Relaxed structures from a DFT study of these cases:
- Mg on In's site with added H near the interface of amorphous HfO2 on amorphous In2O3
- Mg on In's site near the interface of amorphous HfO2 on amorphous In2O3

They can include metastable forms and reference structures, such as a clean host or a free molecule. Learned potentials proposed many of the starting structures, and made any amorphous part.

A periodic cell (Hf40In51MgO158, charge -1), relaxed in r2SCAN:
250
Lattice="11 0 0 0 11 0 0 0 26.2338" pbc="T T T"
O 10.913 9.517 0.056
O 9.525 7.145 0.213
Hf 7.729 8.222 0.211
O 5.907 9.53 0.198
Hf 5.504 5.577 0.302
O 0.037 4.622 0.435
In 9.873 0.287 0.589
O 1.113 0.853 0.584
O 3.872 6.595 0.618
O 7.771 0.895 0.719
In 1.8 5.798 0.71
O 2.754 3.751 1.004
O 2.875 9.701 1.159
In 5.769 0.397 1.363
In 0.81 2.964 1.455
O 3.814 1.329 1.591
In 4.457 8.399 1.606
O 6.524 7.333 1.723
O 8.714 9.335 1.685
O 9.947 2.02 1.857
In 7.98 2.936 2.041
In 10.729 8.402 1.998
O 5.599 4.683 2.068
O 1.511 7.342 2.195
In 2.178 0.188 2.483
O 6.138 2.071 2.604
In 4.205 3.144 2.695
O 1.081 4.822 2.925
O 8.316 4.822 2.951
O 5.607 10.061 3.061
O 0.253 10.225 3.145
O 1.426 1.996 3.307
In 7.479 9.099 3.325
In 6.546 5.95 3.456
O 4.325 7.491 3.532
In 10.199 5.32 3.682
O 9.97 7.415 3.75
In 10.312 1.398 3.866
In 2.403 6.478 3.881
O 8.288 2.057 4.056
O 3.535 4.56 4.206
In 6.391 0.996 4.504
O 2.758 10.565 4.474
O 4.367 2.072 4.591
O 7.177 7.559 4.615
O 10.464 3.4 4.669
In 1.595 3.654 4.733
O 7.973 10.483 4.769
In 4.328 9.064 4.98
In 0.927 9.666 5.167
O 6.525 4.958 5.37
O 2.338 8.077 5.372
In 8.418 3.524 5.606
O 10.731 0.48 5.667
O 1.318 5.593 5.679
In 9.021 7.439 5.688
In 4.884 3.7 5.824
O 9.381 5.424 5.884
O 5.163 10.824 5.969
In 3.251 0.921 6.07
O 6.741 2.36 6.209
O 10.393 8.862 6.433
O 1.866 2.584 6.501
In 9.022 10.518 6.551
O 4.787 7.98 6.767
In 6.136 6.298 7.048
In 2.723 6.696 7.026
O 4.298 5.192 7.212
O 7.716 7.702 7.334
O 9.644 2.934 7.371
In 10.801 4.881 7.421
O 1.898 10.859 7.415
In 0.347 1.496 7.522
O 4.309 2.292 7.454
In 6.016 1.094 7.696
O 7.422 10.509 7.853
O 1.754 5.025 8.273
In 5.886 9.059 8.291
O 10.467 6.707 8.443
O 10.129 10.981 8.361
O 7.436 4.966 8.481
In 3.019 3.454 8.567
O 1.936 7.831 8.555
In 0.194 8.963 8.585
O 4.627 10.77 8.853
In 8.517 6.903 9.121
O 5.896 7.122 9.224
In 8.551 3.244 9.297
O 1.541 2.024 9.351
In 2.58 0.075 9.466
O 6.98 1.7 9.477
O 10.365 4.262 9.61
O 9.442 8.818 9.769
In 1.266 6.197 9.911
In 8.559 10.793 9.882
In 5.98 5.05 10.025
O 4.198 4.051 10.163
O 6.64 9.689 10.333
O 1.238 9.832 10.448
In 5.587 0.5 10.711
O 9.412 1.703 10.726
In 0.267 2.907 10.963
O 2.958 6.968 11.124
O 7.953 7.002 11.14
Mg 6.108 7.87 11.129
O 3.605 0.776 11.218
O 7.579 4.115 11.194
O 1.555 4.57 11.476
O 0.243 7.058 11.51
O 5.588 6.007 11.868
In 9.525 8.213 11.866
In 3.593 5.148 11.955
In 1.845 8.499 11.951
O 8.876 10.233 12.076
O 6.627 1.005 12.407
In 8.142 2.485 12.353
O 0.961 1.638 12.676
O 10.092 3.667 12.775
In 7.583 5.646 12.793
In 3.108 1.903 12.851
O 5.889 8.692 12.926
In 0.094 5.483 12.983
O 4.356 3.476 13.13
In 10.482 0.055 13.151
O 0.104 9.07 13.316
In 7.169 10.24 13.41
O 9.326 6.752 13.479
O 3.135 8.898 13.547
O 9.189 1.557 13.977
O 7.163 3.602 14.12
O 3.812 5.841 14.075
O 1.377 4.09 14.252
Hf 4.715 7.735 14.277
O 3.692 0.859 14.537
O 6.386 6.169 14.482
Hf 0.074 2.66 14.553
Hf 5.225 4.266 14.803
O 0.663 6.525 14.763
O 8.604 9.266 14.783
In 2.242 10.326 14.793
O 0.511 0.557 15.041
O 6.872 0.418 15.196
Hf 10.344 8.067 15.186
Hf 2.299 5.565 15.524
Hf 7.904 2.274 15.587
O 9.635 3.666 15.629
O 5.874 8.43 15.681
O 1.112 8.895 15.78
O 3.48 3.861 15.916
O 5.844 2.662 16.215
O 9.068 6.561 16.23
O 3.298 7.239 16.155
Hf 4.851 0.63 16.259
Hf 7.007 6.941 16.408
O 3.624 9.981 16.425
O 9.154 0.908 16.591
O 0.878 2.482 16.559
Hf 8.084 10.162 16.573
O 5.647 5.383 16.668
O 9.931 9.248 16.978
Hf 9.327 4.805 17.263
Hf 2.371 8.59 17.326
Hf 0.082 0.845 17.413
O 7.988 3.288 17.45
O 1.714 5.113 17.399
O 6.251 10.862 17.529
O 7.471 8.473 17.643
O 3.614 1.296 17.678
Hf 2.53 3.17 17.658
Hf 6.204 4.062 18
O 0.723 7.498 18.124
O 1.3 10.366 18.08
O 7.58 5.696 18.232
O 4.355 3.574 18.543
O 10.559 4.528 18.768
O 8.511 10.347 18.841
O 1.448 1.73 18.945
O 10.041 1.623 19.028
Hf 10.188 8.707 18.957
Hf 6.549 9.72 19.134
O 3.151 9.055 19.234
Hf 2.876 0.181 19.381
Hf 1.207 5.886 19.353
O 5.79 7.907 19.459
O 2.089 3.94 19.647
O 3.156 6.278 19.625
O 9.04 7.342 19.836
O 4.926 10.773 19.907
Hf 0.2 3.008 20.12
O 6.121 4.534 20.081
Hf 7.137 6.479 20.207
Hf 8.924 0.64 20.432
O 10.517 10.053 20.4
Hf 4.064 3.746 20.52
O 7.187 1.857 20.577
O 0.467 7.586 20.615
Hf 4.008 7.703 20.562
O 3.649 1.77 20.767
O 7.168 10.304 21.059
O 0.27 5.029 21.17
O 1.97 10.801 21.234
O 9.561 2.566 21.322
O 8.425 5.218 21.27
Hf 5.597 0.84 21.511
O 5.489 6.683 21.565
Hf 7.443 3.55 21.81
Hf 9.875 6.636 21.843
Hf 0.876 9.191 21.827
O 1.077 2.566 21.987
O 3.185 4.781 21.991
O 7.819 7.665 21.972
O 5.359 2.919 22.13
O 2.772 8.092 22.103
O 9.268 0.225 22.394
O 10.019 8.612 22.68
O 4.265 10.998 22.739
Hf 2.474 1.139 22.832
Hf 8.038 9.635 22.898
Hf 1.294 4.536 23.02
O 6.481 4.814 23.216
O 0.606 6.538 23.229
Hf 10.227 1.876 23.266
Hf 6.562 6.826 23.402
O 6.791 0.347 23.536
O 8.186 2.791 23.474
Hf 4.445 4.452 23.613
O 6.181 8.858 23.637
O 0.792 0.645 23.742
O 3.01 2.87 23.833
O 9.139 6.357 23.867
O 1.182 9.085 23.89
O 10.723 3.755 24.001
O 4.624 6.466 24.068
Hf 2.662 7.353 24.073
O 2.51 5.285 24.483
Hf 5.061 10.35 24.538
Hf 10.487 7.933 24.71
O 8.612 9.099 24.821
O 3.132 0.467 24.877
O 3.567 8.96 24.921
O 9.399 1.2 25.01
Hf 7.463 1.83 25.105
In 9.424 4.888 25.398
O 4.977 3.947 25.514
O 6.904 6.608 25.474
O 5.501 1.197 25.574
O 1.304 7.404 25.648
Hf 1.854 10.094 25.647
In 3.559 2.286 25.887
O 7.899 3.629 26.174

A periodic cell (Hf40In51MgO158, charge -1), relaxed in r2SCAN:
250
Lattice="11 0 0 0 11 0 0 0 26.2338" pbc="T T T"
O 10.883 9.507 0.017
Hf 7.711 8.165 0.209
O 5.841 9.5 0.238
Hf 5.529 5.536 0.322
O 9.516 7.166 0.259
O 10.984 4.594 0.407
O 3.855 6.516 0.549
In 9.837 0.255 0.622
O 1.066 0.852 0.567
In 1.783 5.736 0.622
O 7.733 0.882 0.733
O 2.712 3.711 0.994
O 2.802 9.698 1.117
In 5.728 0.377 1.377
In 0.758 2.934 1.421
In 4.346 8.34 1.473
O 3.775 1.301 1.589
O 6.467 7.244 1.649
O 8.665 9.356 1.662
O 9.898 2.004 1.88
In 10.707 8.359 1.92
In 7.927 2.904 2.038
O 5.554 4.658 2.098
O 1.494 7.291 2.113
In 2.122 0.171 2.455
O 6.093 2.057 2.615
In 4.176 3.106 2.694
O 1.01 4.788 2.887
O 8.245 4.782 2.98
O 0.197 10.21 3.083
O 5.62 10.174 3.18
O 1.365 1.975 3.286
In 7.484 9.195 3.33
O 4.25 7.526 3.438
In 6.485 5.964 3.462
In 10.14 5.353 3.616
O 9.99 7.47 3.738
In 2.349 6.473 3.821
In 10.267 1.432 3.907
O 8.232 2.037 4.073
O 3.483 4.545 4.179
In 6.326 0.971 4.549
O 7.141 7.605 4.512
O 2.685 10.57 4.488
O 4.336 2.037 4.625
O 10.413 3.432 4.721
In 1.555 3.63 4.667
In 4.245 9.062 4.908
O 7.917 10.475 4.896
In 0.806 9.627 5.072
O 2.24 8.067 5.318
O 6.415 5.035 5.421
In 8.302 3.587 5.537
O 1.248 5.606 5.575
O 10.69 0.481 5.687
O 9.236 5.496 5.68
In 8.939 7.522 5.661
In 4.795 3.742 5.813
In 3.203 0.889 6.116
O 5.108 10.726 6.12
O 6.676 2.403 6.198
O 1.814 2.557 6.428
O 10.361 8.891 6.466
O 4.618 7.946 6.699
In 8.973 10.538 6.658
In 2.623 6.736 7.021
In 10.746 4.96 7.061
O 4.174 5.206 7.242
In 6.014 6.348 7.204
O 7.594 7.902 7.208
O 4.205 2.347 7.443
O 9.622 3.101 7.395
In 0.318 1.578 7.529
O 1.869 10.877 7.548
In 5.991 1.342 7.828
In 5.747 9.286 8.01
O 7.393 10.755 8.047
O 1.579 5.02 8.137
O 10.112 0.093 8.388
O 10.077 6.473 8.351
In 2.959 3.589 8.552
O 7.299 5.109 8.578
O 1.683 7.681 8.595
In 0.338 9.235 8.582
O 4.685 10.938 8.946
In 8.241 7.163 9.133
O 5.96 7.552 9.162
O 1.508 2.126 9.349
In 8.686 3.468 9.33
In 2.65 0.295 9.556
O 6.617 2.372 9.557
In 0.714 6.031 9.749
O 9.552 8.86 9.707
O 10.484 4.289 9.909
In 8.621 10.798 10.006
O 4.046 4.124 10.196
In 6.034 4.491 10.17
O 1.348 9.945 10.405
O 9.312 1.793 10.624
In 5.599 0.81 10.793
O 6.695 10.026 10.757
In 0.35 2.845 11.101
O 7.922 7.31 11.214
Mg 5.672 7.841 11.167
O 3.62 1.05 11.283
O 7.844 4.254 11.281
O 3.58 7.397 11.251
O 1.651 4.732 11.522
O 0.443 7.142 11.466
O 5.731 5.863 11.732
In 9.684 8.267 11.829
In 2.019 8.572 11.822
In 3.653 5.419 11.942
O 8.998 10.279 12.084
In 8.262 2.577 12.415
O 6.675 1.207 12.493
In 7.641 5.877 12.731
O 1.039 1.673 12.78
O 10.212 3.679 12.855
In 3.096 2.171 12.952
In 0.226 5.506 12.976
O 4.411 3.697 13.129
O 5.798 8.607 13.11
In 7.074 10.219 13.087
O 0.199 9.024 13.321
O 9.495 6.778 13.443
O 3.108 9.061 13.541
In 10.209 10.815 13.66
O 9.248 1.607 14.024
O 7.181 3.487 14.167
O 3.992 6.086 14.176
O 1.518 4.06 14.278
O 3.653 1.006 14.58
Hf 0.143 2.668 14.56
O 6.706 6.024 14.592
Hf 4.554 8.097 14.645
O 8.777 9.36 14.651
Hf 5.38 4.329 14.796
O 0.796 6.49 14.77
In 2.225 10.438 14.765
O 6.872 0.352 15.129
Hf 10.455 7.994 15.149
O 0.496 0.561 15.162
Hf 2.438 5.539 15.537
Hf 7.918 2.215 15.61
O 9.677 3.635 15.652
O 1.186 8.88 15.736
O 6.214 8.457 15.804
O 3.577 3.866 15.933
O 3.849 9.774 16.066
Hf 4.911 0.622 16.175
O 5.885 2.616 16.261
O 9.207 6.535 16.279
O 3.357 7.215 16.338
Hf 7.128 6.839 16.451
Hf 8.039 10.065 16.472
O 9.126 0.814 16.571
O 0.901 2.47 16.596
O 5.681 5.365 16.717
O 10.008 9.339 16.889
Hf 9.388 4.735 17.279
Hf 0.088 0.798 17.393
O 1.752 5.087 17.39
Hf 2.296 8.566 17.361
O 8.029 3.232 17.477
O 6.232 10.727 17.48
O 3.649 1.179 17.622
Hf 2.567 3.146 17.641
O 7.804 8.375 17.775
O 1.491 10.439 17.903
Hf 6.231 3.991 18.001
O 0.676 7.515 18.13
O 7.638 5.617 18.253
O 4.394 3.445 18.564
O 10.608 4.473 18.786
Hf 9.922 8.631 18.804
O 8.477 10.391 18.812
O 10.07 1.583 19.03
O 1.49 1.7 18.958
Hf 6.567 9.686 19.122
O 3.171 9.06 19.205
Hf 2.917 0.175 19.367
Hf 1.212 5.852 19.361
O 5.826 7.85 19.386
O 2.126 3.913 19.645
O 3.155 6.274 19.6
O 9.067 7.191 19.894
O 4.96 10.74 19.91
Hf 0.236 2.951 20.129
O 6.127 4.478 20.09
Hf 7.144 6.41 20.205
O 10.495 9.909 20.25
Hf 8.944 0.605 20.418
Hf 4.082 3.686 20.528
Hf 4.025 7.688 20.523
O 7.204 1.805 20.589
O 0.515 7.434 20.658
O 3.66 1.718 20.791
O 7.184 10.248 21.056
O 0.282 4.928 21.189
O 1.927 10.762 21.215
O 9.582 2.497 21.336
O 8.423 5.145 21.296
Hf 5.621 0.785 21.532
O 5.484 6.66 21.525
Hf 0.849 9.11 21.734
Hf 7.445 3.494 21.825
Hf 9.901 6.543 21.833
O 1.089 2.483 21.996
O 3.195 4.734 21.993
O 7.806 7.608 21.982
O 2.787 8.068 22.064
O 5.372 2.859 22.152
O 9.328 0.13 22.368
O 10.015 8.535 22.642
O 4.259 10.933 22.729
Hf 2.475 1.074 22.82
Hf 8.047 9.567 22.877
Hf 1.315 4.46 23.025
O 6.466 4.782 23.209
O 0.632 6.464 23.229
Hf 10.235 1.795 23.276
Hf 6.515 6.801 23.381
O 6.789 0.32 23.514
O 8.21 2.768 23.499
Hf 4.443 4.409 23.622
O 6.167 8.831 23.638
O 0.816 0.603 23.816
O 2.997 2.83 23.821
O 1.157 9.041 23.829
O 9.181 6.296 23.888
O 10.747 3.666 24.005
O 4.585 6.44 24.006
Hf 2.633 7.316 24.026
O 2.504 5.24 24.506
Hf 5.038 10.311 24.536
Hf 10.474 7.881 24.688
O 8.586 9.029 24.798
O 3.143 0.44 24.868
O 3.53 8.927 24.908
O 9.37 1.122 25.01
Hf 7.444 1.775 25.099
In 9.399 4.771 25.328
O 6.896 6.566 25.435
O 4.971 3.91 25.524
O 5.488 1.153 25.57
O 1.279 7.381 25.618
Hf 1.794 10.096 25.565
In 3.538 2.259 25.879
O 7.858 3.591 26.171

A periodic cell (Hf40In51MgO158, net moment 1 μB), relaxed in r2SCAN:
250
Lattice="11 0 0 0 11 0 0 0 26.2338" pbc="T T T"
O 10.888 9.496 0.016
Hf 7.719 8.144 0.218
Hf 5.55 5.51 0.323
O 9.523 7.157 0.272
O 5.837 9.481 0.253
O 10.982 4.578 0.42
O 3.866 6.481 0.535
In 9.837 0.239 0.629
O 1.068 0.844 0.566
In 1.791 5.711 0.619
O 7.735 0.87 0.739
O 2.717 3.693 0.995
O 2.796 9.692 1.113
In 5.73 0.36 1.385
In 0.763 2.913 1.415
In 4.322 8.313 1.437
O 3.782 1.289 1.593
O 6.479 7.209 1.64
O 8.671 9.348 1.666
O 9.904 1.989 1.888
In 10.726 8.347 1.91
In 7.932 2.884 2.04
O 5.568 4.634 2.101
O 1.516 7.28 2.102
In 2.127 0.163 2.453
O 6.102 2.039 2.627
In 4.187 3.09 2.698
O 1.023 4.781 2.894
O 8.246 4.746 3.026
O 0.205 10.2 3.082
O 5.628 10.182 3.214
O 1.372 1.967 3.291
In 7.492 9.203 3.333
O 4.256 7.52 3.416
In 6.485 5.96 3.455
In 10.15 5.343 3.605
O 10.029 7.462 3.738
In 2.358 6.466 3.816
In 10.281 1.429 3.916
O 8.247 2.018 4.083
O 3.499 4.535 4.181
O 7.162 7.597 4.497
O 2.693 10.569 4.493
In 6.341 0.966 4.559
O 4.347 2.027 4.64
O 10.43 3.431 4.744
In 1.573 3.621 4.665
In 4.251 9.063 4.875
O 7.924 10.458 4.921
In 0.814 9.617 5.061
O 2.246 8.062 5.319
O 6.415 5.045 5.423
In 8.304 3.6 5.509
O 1.281 5.599 5.583
In 8.965 7.532 5.636
O 10.706 0.475 5.696
O 9.243 5.503 5.677
In 4.803 3.743 5.816
In 3.213 0.885 6.123
O 5.117 10.711 6.144
O 6.687 2.417 6.2
O 1.828 2.559 6.44
O 10.393 8.886 6.484
O 4.623 7.938 6.662
In 8.992 10.533 6.672
In 10.761 4.955 7.031
In 2.635 6.735 7.021
In 6.029 6.37 7.17
O 7.62 7.923 7.181
O 4.188 5.208 7.258
O 9.637 3.115 7.421
In 0.321 1.585 7.53
O 4.216 2.348 7.452
O 1.885 10.877 7.571
In 6.015 1.371 7.842
In 5.744 9.323 7.934
O 1.571 5.023 8.149
O 7.411 10.777 8.065
O 10.115 6.482 8.334
O 10.13 0.095 8.402
In 2.962 3.597 8.537
O 7.315 5.15 8.581
In 0.369 9.239 8.578
O 1.752 7.68 8.662
O 4.711 10.96 8.962
In 8.275 7.181 9.086
O 5.966 7.609 9.119
In 8.677 3.489 9.337
O 1.508 2.146 9.358
In 2.673 0.324 9.557
O 6.62 2.419 9.565
O 9.572 8.86 9.708
In 0.701 6.025 9.757
O 10.446 4.324 9.99
In 8.639 10.807 10.01
In 6.021 4.555 10.146
O 4.039 4.158 10.192
O 1.343 9.988 10.401
O 9.299 1.815 10.634
In 5.616 0.827 10.799
O 6.706 10.026 10.789
In 0.338 2.829 11.102
Mg 5.896 7.988 11.101
O 7.906 7.311 11.178
O 3.53 7.502 11.164
O 3.634 1.059 11.293
O 7.777 4.297 11.323
O 1.662 4.784 11.524
O 0.431 7.16 11.468
O 5.653 5.989 11.677
In 9.652 8.267 11.829
In 1.885 8.666 11.882
In 3.655 5.354 11.975
O 9.004 10.283 12.089
In 8.261 2.614 12.432
O 6.684 1.233 12.498
In 7.572 5.92 12.742
O 1.044 1.665 12.769
O 10.216 3.671 12.862
In 3.1 2.155 12.974
In 0.195 5.505 12.968
O 4.458 3.663 13.128
O 5.811 8.618 13.085
In 7.079 10.255 13.121
O 0.199 9.025 13.321
O 9.454 6.783 13.426
O 3.123 8.998 13.509
In 10.201 10.812 13.681
O 9.252 1.609 14.025
O 3.901 6.091 14.088
O 7.212 3.517 14.212
O 1.543 4.03 14.249
O 3.666 0.968 14.575
Hf 0.159 2.651 14.561
O 6.57 6.072 14.568
Hf 4.599 8.054 14.639
O 8.795 9.355 14.646
Hf 5.388 4.287 14.825
O 0.748 6.444 14.782
In 2.249 10.396 14.769
O 6.891 0.333 15.128
O 0.522 0.539 15.151
Hf 10.441 7.977 15.168
Hf 2.421 5.518 15.52
Hf 7.942 2.192 15.626
O 9.7 3.607 15.668
O 1.201 8.841 15.722
O 6.258 8.462 15.785
O 3.586 3.859 15.922
O 3.88 9.73 16.033
Hf 4.927 0.595 16.182
O 9.169 6.498 16.249
O 5.896 2.586 16.259
O 3.388 7.178 16.314
Hf 7.125 6.826 16.474
Hf 8.048 10.032 16.485
O 9.153 0.779 16.566
O 0.929 2.451 16.583
O 5.706 5.324 16.726
O 10.001 9.26 16.887
Hf 9.39 4.713 17.286
Hf 0.116 0.791 17.398
O 1.759 5.064 17.381
Hf 2.314 8.526 17.354
O 8.045 3.199 17.49
O 6.248 10.711 17.484
O 3.658 1.147 17.613
Hf 2.581 3.13 17.645
O 7.788 8.345 17.779
O 1.498 10.404 17.888
Hf 6.252 3.96 18.024
O 0.693 7.483 18.111
O 7.649 5.593 18.264
O 4.409 3.415 18.562
O 10.618 4.452 18.78
Hf 9.956 8.606 18.833
O 8.497 10.356 18.808
O 1.503 1.678 18.948
O 10.083 1.564 19.027
Hf 6.578 9.662 19.131
O 3.185 9.039 19.185
Hf 2.928 0.147 19.369
Hf 1.221 5.83 19.358
O 5.83 7.83 19.384
O 2.138 3.892 19.638
O 3.159 6.265 19.585
O 9.062 7.186 19.9
O 4.968 10.711 19.915
Hf 0.244 2.931 20.131
O 6.132 4.458 20.097
Hf 7.146 6.393 20.22
O 10.512 9.907 20.258
Hf 8.954 0.585 20.418
Hf 4.093 3.657 20.531
Hf 4.029 7.672 20.52
O 7.213 1.786 20.586
O 0.502 7.432 20.628
O 3.669 1.692 20.788
O 7.199 10.228 21.055
O 0.293 4.912 21.179
O 1.94 10.738 21.21
O 9.592 2.475 21.336
O 8.436 5.123 21.292
Hf 5.634 0.763 21.538
O 5.484 6.648 21.522
Hf 0.859 9.091 21.741
Hf 7.455 3.475 21.83
Hf 9.908 6.524 21.837
O 1.1 2.463 21.99
O 3.206 4.714 21.984
O 7.809 7.582 21.992
O 2.785 8.052 22.057
O 5.381 2.835 22.153
O 9.332 0.114 22.37
O 10.02 8.516 22.641
O 4.266 10.913 22.73
Hf 2.486 1.058 22.817
Hf 8.056 9.549 22.884
Hf 1.327 4.442 23.019
O 6.47 4.771 23.2
O 0.654 6.453 23.204
Hf 10.243 1.774 23.28
Hf 6.505 6.791 23.386
O 6.794 0.308 23.511
O 8.223 2.76 23.507
Hf 4.449 4.393 23.62
O 6.17 8.822 23.639
O 0.827 0.582 23.815
O 3.004 2.814 23.815
O 1.161 9.023 23.832
O 9.212 6.273 23.895
O 10.764 3.645 24.005
O 4.582 6.426 23.997
Hf 2.632 7.298 24.026
O 2.509 5.22 24.501
Hf 5.04 10.296 24.54
Hf 10.477 7.864 24.691
O 8.589 9.008 24.801
O 3.152 0.431 24.866
O 3.53 8.912 24.915
O 9.374 1.105 25.014
Hf 7.448 1.76 25.102
In 9.409 4.739 25.323
O 6.904 6.55 25.428
O 4.983 3.889 25.519
O 5.496 1.132 25.575
O 1.275 7.348 25.614
Hf 1.793 10.095 25.557
In 3.549 2.247 25.878
O 7.859 3.579 26.178

A periodic cell (Hf40In51MgO158, net moment 1 μB), relaxed in r2SCAN:
250
Lattice="11 0 0 0 11 0 0 0 26.2338" pbc="T T T"
O 10.879 9.504 0.012
Hf 7.711 8.151 0.214
Hf 5.534 5.518 0.312
O 9.516 7.17 0.274
O 5.828 9.491 0.257
O 10.969 4.586 0.407
O 3.851 6.487 0.534
In 9.83 0.246 0.633
O 1.058 0.854 0.565
In 1.778 5.716 0.606
O 7.726 0.876 0.743
O 2.706 3.7 0.992
O 2.783 9.701 1.114
In 5.72 0.368 1.386
In 0.751 2.922 1.404
In 4.309 8.321 1.428
O 3.772 1.297 1.594
O 6.463 7.224 1.639
O 8.652 9.355 1.669
O 9.891 2.003 1.887
In 10.706 8.354 1.904
In 7.919 2.895 2.031
O 5.558 4.641 2.092
O 1.493 7.284 2.09
In 2.113 0.175 2.451
O 6.092 2.049 2.627
In 4.178 3.098 2.694
O 1.002 4.789 2.886
O 8.241 4.763 2.998
O 0.184 10.218 3.067
O 5.606 10.198 3.229
O 1.358 1.981 3.285
In 7.466 9.207 3.332
In 6.483 5.962 3.442
O 4.239 7.533 3.41
In 10.134 5.367 3.599
O 10.014 7.488 3.748
In 2.346 6.476 3.795
In 10.27 1.456 3.912
O 8.233 2.039 4.086
O 3.489 4.537 4.175
O 7.137 7.601 4.497
O 2.664 10.59 4.503
In 6.329 0.982 4.562
O 4.345 2.022 4.647
In 1.56 3.636 4.653
O 10.418 3.451 4.761
In 4.219 9.074 4.87
O 7.884 10.469 4.926
In 0.774 9.62 5.039
O 2.223 8.08 5.289
O 6.402 5.033 5.409
In 8.284 3.61 5.517
O 1.265 5.619 5.561
O 10.688 0.5 5.693
O 9.21 5.522 5.651
In 8.931 7.551 5.654
In 4.787 3.74 5.819
In 3.192 0.894 6.138
O 6.686 2.405 6.226
O 5.073 10.699 6.188
O 1.828 2.584 6.431
O 10.342 8.925 6.471
O 4.589 7.932 6.669
In 8.961 10.576 6.667
In 10.739 4.995 6.996
In 2.617 6.755 6.993
In 6.012 6.375 7.145
O 4.172 5.221 7.246
O 7.549 7.925 7.179
O 9.622 3.161 7.435
In 0.311 1.632 7.514
O 4.206 2.359 7.461
O 1.863 10.915 7.604
In 6 1.385 7.885
In 5.677 9.36 7.926
O 1.548 5.045 8.128
O 7.389 10.785 8.087
O 10.015 6.48 8.31
O 10.114 0.156 8.383
In 2.951 3.63 8.536
O 7.262 5.205 8.586
O 1.661 7.723 8.554
In 0.364 9.317 8.561
O 4.679 0.014 9.058
In 8.205 7.262 9.113
O 5.964 7.77 9.222
O 1.481 2.184 9.346
In 8.71 3.586 9.351
In 2.624 0.363 9.615
O 6.602 2.439 9.607
In 0.663 6.111 9.679
O 9.56 8.918 9.683
O 10.462 4.406 10.033
In 8.681 10.897 10.003
O 4.044 4.132 10.186
In 6.023 4.535 10.157
O 1.333 9.979 10.439
O 9.342 1.867 10.63
In 5.461 1.051 10.868
O 6.744 10.361 10.864
In 0.372 2.889 11.099
O 7.903 7.395 11.203
Mg 5.559 7.808 11.196
O 7.835 4.287 11.295
O 3.54 7.368 11.26
O 3.502 1.192 11.382
O 0.457 7.141 11.439
O 1.677 4.669 11.586
O 5.72 5.882 11.722
In 9.707 8.284 11.799
In 2.015 8.579 11.837
In 3.651 5.388 11.958
O 9.034 10.287 12.075
In 8.325 2.624 12.435
O 6.784 1.105 12.453
In 7.639 5.943 12.697
O 0.909 1.575 12.759
O 10.23 3.682 12.898
In 0.212 5.511 12.926
In 2.955 2.298 13.114
O 4.468 3.666 13.108
O 5.801 8.618 13.083
In 7.193 10.135 13.242
O 0.221 9.035 13.291
O 9.509 6.799 13.403
In 10.476 10.971 13.363
O 3.117 9.08 13.538
O 9.259 1.558 14.024
O 7.156 3.368 14.132
O 1.619 3.878 14.246
O 4.009 6.062 14.163
O 3.639 1.016 14.608
Hf 0.101 2.647 14.624
O 6.774 5.938 14.579
Hf 4.538 8.086 14.642
O 0.793 6.405 14.735
O 8.753 9.277 14.668
Hf 5.406 4.291 14.793
In 2.243 10.423 14.819
O 6.885 0.323 15.119
Hf 10.451 8.003 15.118
O 0.502 0.543 15.163
Hf 2.452 5.505 15.526
Hf 7.93 2.18 15.626
O 9.648 3.632 15.649
O 1.204 8.818 15.717
O 6.197 8.403 15.773
O 3.603 3.844 15.93
O 3.872 9.745 16.067
Hf 4.917 0.607 16.188
O 5.902 2.588 16.267
O 9.238 6.524 16.271
O 3.353 7.182 16.314
Hf 7.152 6.819 16.431
Hf 8.079 10.046 16.476
O 9.132 0.807 16.59
O 0.868 2.458 16.626
O 5.702 5.35 16.701
O 10.043 9.345 16.893
Hf 9.387 4.732 17.295
Hf 0.09 0.754 17.404
O 1.759 5.058 17.372
Hf 2.294 8.52 17.372
O 8.035 3.218 17.486
O 6.254 10.703 17.466
O 3.658 1.162 17.624
Hf 2.571 3.117 17.646
O 7.816 8.357 17.748
O 1.527 10.409 17.87
Hf 6.237 3.981 18
O 0.68 7.484 18.132
O 7.649 5.609 18.245
O 4.398 3.434 18.558
O 10.614 4.453 18.787
Hf 9.932 8.607 18.807
O 8.488 10.358 18.818
O 10.078 1.552 19.037
O 1.498 1.662 18.959
Hf 6.574 9.664 19.117
O 3.177 9.032 19.203
Hf 2.925 0.144 19.371
Hf 1.216 5.824 19.366
O 5.836 7.831 19.383
O 2.13 3.885 19.636
O 3.158 6.255 19.585
O 9.064 7.179 19.895
O 4.969 10.72 19.9
Hf 0.24 2.922 20.13
O 6.135 4.46 20.084
Hf 7.147 6.392 20.211
O 10.515 9.887 20.239
Hf 8.944 0.585 20.423
Hf 4.092 3.662 20.525
Hf 4.03 7.661 20.522
O 7.21 1.785 20.59
O 0.515 7.408 20.652
O 3.669 1.694 20.785
O 7.186 10.228 21.055
O 0.29 4.902 21.185
O 1.937 10.736 21.214
O 9.586 2.475 21.339
O 8.431 5.124 21.293
Hf 5.626 0.765 21.529
O 5.486 6.638 21.523
Hf 0.855 9.085 21.731
Hf 7.453 3.475 21.828
Hf 9.906 6.521 21.835
O 1.093 2.456 21.992
O 3.2 4.715 21.983
O 7.806 7.586 21.986
O 5.378 2.841 22.147
O 2.79 8.044 22.06
O 9.334 0.106 22.367
O 10.017 8.514 22.637
O 4.264 10.914 22.727
Hf 2.48 1.055 22.817
Hf 8.048 9.547 22.878
Hf 1.323 4.438 23.021
O 6.471 4.766 23.207
O 0.638 6.445 23.219
Hf 10.239 1.77 23.28
Hf 6.512 6.786 23.384
O 6.791 0.306 23.514
O 8.219 2.758 23.506
Hf 4.446 4.393 23.616
O 6.166 8.817 23.643
O 0.824 0.582 23.824
O 2.998 2.816 23.813
O 1.159 9.023 23.825
O 9.192 6.276 23.894
O 10.759 3.64 24.005
O 4.585 6.423 24.004
Hf 2.632 7.3 24.026
O 2.505 5.223 24.502
Hf 5.037 10.298 24.537
Hf 10.472 7.865 24.687
O 8.584 9.01 24.797
O 3.148 0.43 24.865
O 3.526 8.912 24.919
O 9.368 1.103 25.015
Hf 7.441 1.756 25.097
In 9.395 4.733 25.309
O 6.9 6.552 25.432
O 4.971 3.891 25.518
O 5.488 1.136 25.574
O 1.271 7.362 25.612
Hf 1.783 10.097 25.55
In 3.538 2.25 25.875
O 7.848 3.578 26.17
